Relaxed structures from a DFT study of Fe on Ti's site in TiO2 (I41/amd)

They can include metastable forms, forms that only their symmetry keeps from distorting, and reference structures, such as a clean host or a free molecule. Many lattices were held, and may come from another functional. Learned potentials proposed many of the starting structures, and made any amorphous part.

A supercell with the defect (1 Fe, 108 O and 53 Ti atoms, net moment 4 μB), relaxed in HSE06:
162
Lattice="-3.7775 7.5551 9.5809 -7.5551 3.7775 -9.5809 -13.2214 -1.8888 4.7904" pbc="T T T"
O -7.556 2.833 -6.563
O -15.118 2.839 -6.401
O -11.343 2.836 -6.403
Ti -13.248 2.838 -5.99
Ti -9.496 2.84 -6.042
Ti -5.617 2.834 -6.042
O -13.227 4.725 -5.567
O -9.432 4.718 -5.586
O -16.981 2.842 -4.013
O -13.228 2.834 -4.012
O -9.43 2.834 -4.035
O -5.681 2.833 -4.033
O -9.459 6.606 -4.014
Ti -16.992 4.726 -3.591
Ti -13.214 4.722 -3.593
Ti -9.44 4.709 -3.604
O -15.105 4.732 -3.172
O -11.329 4.707 -3.179
O -7.556 4.722 -3.18
O -16.988 0.94 -1.608
O -13.209 0.937 -1.613
O -9.439 0.941 -1.623
O -1.886 0.933 -1.602
O -5.668 0.95 -1.624
O -20.778 4.731 -1.612
O -16.993 4.713 -1.612
O -13.214 4.714 -1.615
O -9.442 4.712 -1.623
O -5.669 4.717 -1.625
O -13.215 8.508 -1.6
O -9.45 8.508 -1.602
Ti -15.084 0.94 -1.198
Ti -11.321 0.932 -1.197
Ti -7.553 0.944 -1.2
Ti -3.782 0.956 -1.201
Ti -18.879 4.72 -1.199
Ti -15.104 4.717 -1.197
Ti -11.328 4.696 -1.196
Ti -7.556 4.719 -1.202
Ti -11.334 8.448 -1.152
O -18.897 2.826 -0.797
O -15.099 2.827 -0.779
O -11.324 2.825 -0.78
O -7.554 2.831 -0.78
O -3.774 2.838 -0.783
O -18.882 6.61 -0.78
O -15.102 6.605 -0.783
O -11.327 6.604 -0.782
O -7.559 6.605 -0.783
O -11.331 10.389 -0.638
O -15.095 0.941 0.785
O -11.34 0.94 0.782
O -7.56 0.944 0.777
O -3.801 0.954 0.772
O -18.889 4.715 0.772
O -15.119 4.718 0.777
O -11.332 4.713 0.774
O -7.553 4.719 0.775
O -15.132 8.491 0.773
O -11.335 8.468 0.801
Ti -18.891 2.818 1.185
Ti -15.11 2.826 1.198
Ti -11.334 2.83 1.205
Ti -7.555 2.83 1.198
Ti -3.781 2.836 1.197
Ti -22.675 6.608 1.205
Ti -18.893 6.603 1.195
Ti -15.116 6.605 1.195
Ti -11.332 6.609 1.225
Ti -7.549 6.605 1.197
Ti -15.112 10.388 1.169
Fe -11.332 10.388 1.187
O -17.001 2.823 1.609
O -13.222 2.84 1.618
O -9.445 2.833 1.62
O -5.671 2.841 1.621
O -20.784 6.599 1.618
O -17.006 6.604 1.614
O -13.23 6.599 1.617
O -9.436 6.599 1.62
O -13.27 10.391 1.591
O -11.342 -0.953 3.192
O -15.113 2.837 3.173
O -11.336 2.839 3.177
O -7.556 2.836 3.178
O -3.782 2.829 3.177
O -18.891 6.607 3.172
O -15.117 6.618 3.174
O -11.333 6.604 3.176
O -7.55 6.615 3.177
Ti -13.228 -0.891 3.64
Ti -9.457 -0.933 3.597
Ti -17.005 2.838 3.587
Ti -9.446 2.842 3.595
Ti -5.672 2.839 3.598
Ti -1.901 2.835 3.595
Ti -13.227 2.861 3.596
Ti -20.782 6.604 3.593
Ti -17.008 6.612 3.591
Ti -13.234 6.626 3.589
Ti -9.436 6.617 3.592
Ti -5.663 6.612 3.597
O -13.225 0.95 4.012
O -9.452 0.951 4.012
O -17.002 4.723 4.008
O -13.227 4.728 4.007
O -9.441 4.726 4.013
O -5.662 4.724 4.02
O -20.77 8.5 4.009
O -17.007 8.502 4.01
O -13.212 8.509 3.992
O -9.454 8.506 3.995
O -13.223 -0.912 5.594
O -17.005 2.836 5.565
O -13.22 2.845 5.568
O -9.438 2.84 5.571
O -5.656 2.836 5.576
O -20.758 6.602 5.564
O -16.997 6.61 5.567
O -13.226 6.62 5.559
O -9.433 6.619 5.565
O -5.666 6.612 5.575
Ti -13.221 0.945 6.018
Ti -16.996 4.722 5.987
Ti -13.218 4.726 5.99
Ti -9.437 4.728 5.989
Ti -5.654 4.725 5.999
Ti -20.772 8.498 5.962
Ti -16.995 8.501 5.983
Ti -13.217 8.511 5.976
Ti -9.443 8.512 5.979
O -15.119 0.961 6.411
O -11.325 0.96 6.411
O -18.884 4.718 6.411
O -15.11 4.726 6.408
O -11.33 4.735 6.405
O -7.549 4.724 6.412
O -3.778 4.735 6.427
O -22.617 8.499 6.385
O -18.874 8.498 6.416
O -15.105 8.507 6.405
O -11.331 8.501 6.402
O -7.552 8.515 6.407
O -16.996 4.721 7.966
O -13.22 4.718 7.963
O -9.444 4.716 7.964
Ti -15.11 4.719 8.386
Ti -11.331 4.72 8.384
Ti -7.555 4.715 8.384
O -15.115 2.834 8.808
O -18.876 6.609 8.809
O -15.105 6.606 8.808
O -11.328 6.609 8.803
O -7.566 6.612 8.796
O -15.112 4.72 10.364
O -11.346 4.719 10.36
Ti -18.877 6.608 10.788
Ti -15.119 6.606 10.789
Ti -11.336 6.607 10.777
O -16.999 6.597 11.22
O -13.231 6.614 11.206
O -9.46 6.609 11.202
